Relaxed structures: GaAs/AlAs on GaAs0.375P0.625(110)

Each layer is strained to the substrate's lattice, and an alloy is one quasirandom cell.

Bulk GaAs, strained in its (110) plane (GaAs), relaxed in r2SCAN+rVV10:
{"group": "Imm2", "cell": {"a": 3.9, "b": 4.052, "c": 5.516}, "sites": [["As", "2b", 0, 0.5, 0.2471], ["Ga", "2a", 0, 0, 0.0029]]}

A superlattice of the two layers (8 Al, 16 As and 8 Ga atoms), relaxed in r2SCAN:
32
Lattice="3.9004 0 0 0 5.516 0 0 0 32.5201" pbc="T T T"
Ga 0 0.018 1.009
As 1.95 4.119 1.007
As 0 1.365 3.036
Ga 1.95 2.776 3.037
Ga 0 0.016 5.063
As 1.95 4.121 5.064
As 0 1.362 7.091
Ga 1.95 2.773 7.091
Ga 0 0.015 9.118
As 1.95 4.12 9.119
As 0 1.362 11.145
Ga 1.95 2.774 11.147
Ga 0 0.017 13.173
As 1.95 4.122 13.174
As 0 1.36 15.203
Ga 1.95 2.775 15.2
Al 0 0.018 17.236
As 1.95 4.119 17.236
As 0 1.358 19.272
Al 1.95 2.777 19.271
Al 0 0.02 21.31
As 1.95 4.117 21.308
As 0 1.36 23.346
Al 1.95 2.779 23.346
Al 0 0.021 25.384
As 1.95 4.118 25.383
As 0 1.359 27.421
Al 1.95 2.778 27.42
Al 0 0.019 29.459
As 1.95 4.116 29.457
As 0 1.362 31.494
Al 1.95 2.776 31.494
